Relaxed crystal structures

Pt3Al5Si (P3m1), relaxed in r2SCAN:
{"group": "P3m1", "cell": {"a": 4.147, "c": 10.179}, "sites": [["Pt", "1a", 0, 0, 0.003], ["Pt", "1c", "2/3", "1/3", 0.3238], ["Pt", "1b", "1/3", "2/3", 0.6597], ["Si", "1a", 0, 0, 0.2488], ["Al", "1a", 0, 0, 0.7501], ["Al", "1c", "2/3", "1/3", 0.5774], ["Al", "1c", "2/3", "1/3", 0.0782], ["Al", "1b", "1/3", "2/3", 0.9098], ["Al", "1b", "1/3", "2/3", 0.4078]]}

Sc2PtAg (Fm-3m), relaxed in PBEsol:
{"group": "Fm-3m", "cell": {"a": 6.62}, "sites": [["Pt", "4a", 0, 0, 0], ["Ag", "4b", 0.5, 0.5, 0.5], ["Sc", "8c", 0.25, 0.25, 0.25]]}

Pt3Ga5Si (P3m1), relaxed in r2SCAN:
{"group": "P3m1", "cell": {"a": 4.162, "c": 10.271}, "sites": [["Pt", "1a", 0, 0, 0.004], ["Pt", "1c", "2/3", "1/3", 0.316], ["Pt", "1b", "1/3", "2/3", 0.656], ["Si", "1a", 0, 0, 0.2462], ["Ga", "1a", 0, 0, 0.75], ["Ga", "1c", "2/3", "1/3", 0.5718], ["Ga", "1c", "2/3", "1/3", 0.0711], ["Ga", "1b", "1/3", "2/3", 0.905], ["Ga", "1b", "1/3", "2/3", 0.4062]]}

Pt3Al5Si (Imm2), relaxed in r2SCAN:
{"group": "Imm2", "cell": {"a": 4.146, "b": 12.443, "c": 5.877}, "sites": [["Pt", "2a", 0, 0, 0.992], ["Pt", "4d", 0, 0.3379, 0.009], ["Si", "2b", 0, 0.5, 0.2547], ["Al", "4d", 0, 0.1658, 0.2531], ["Al", "2b", 0, 0.5, 0.743], ["Al", "4d", 0, 0.1702, 0.7575]]}

Pt3Al5Si (Imm2), relaxed in PBEsol:
{"group": "Imm2", "cell": {"a": 4.141, "b": 12.428, "c": 5.869}, "sites": [["Pt", "2a", 0, 0, 0.992], ["Pt", "4d", 0, 0.3382, 0.0103], ["Si", "2b", 0, 0.5, 0.2557], ["Al", "4d", 0, 0.1656, 0.254], ["Al", "2b", 0, 0.5, 0.7439], ["Al", "4d", 0, 0.1705, 0.7585]]}

Sc4Pd3Pt (Im-3m), relaxed in PBEsol:
{"group": "Im-3m", "cell": {"a": 6.527}, "sites": [["Pt", "2a", 0, 0, 0], ["Pd", "6b", 0, 0.5, 0.5], ["Sc", "8c", 0.25, 0.25, 0.25]]}

Pt2Al3Si (Pn-3m), relaxed in r2SCAN:
{"group": "Pn-3m", "origin": 2, "cell": {"a": 5.848}, "sites": [["Pt", "4b", 0, 0, 0], ["Si", "2a", 0.25, 0.25, 0.25], ["Al", "6d", 0.25, 0.75, 0.75]]}

Pt3Al5Si (C2/c), relaxed in r2SCAN:
{"group": "C2/c", "cell": {"a": 13.102, "b": 5.884, "c": 8.29, "beta": 108.54}, "sites": [["Pt", "4a", 0, 0, 0], ["Pt", "8f", 0.3382, 0.9938, 0.1691], ["Si", "4e", 0, 0.2385, 0.25], ["Al", "4e", 0, 0.753, 0.25], ["Al", "8f", 0.3328, 0.25, 0.4156], ["Al", "8f", 0.3311, 0.7463, 0.4164]]}

Pt3Al5Si (P4/nmm), relaxed in r2SCAN:
{"group": "P4/nmm", "origin": 2, "cell": {"a": 4.174, "c": 17.448}, "sites": [["Si", "2a", 0.75, 0.25, 0], ["Al", "2b", 0.75, 0.25, 0.5], ["Al", "4f", 0.75, 0.25, 0.1622], ["Al", "4f", 0.75, 0.25, 0.3309], ["Pt", "2c", 0.25, 0.25, 0.0738], ["Pt", "2c", 0.25, 0.25, 0.4162], ["Pt", "2c", 0.25, 0.25, 0.7535]]}
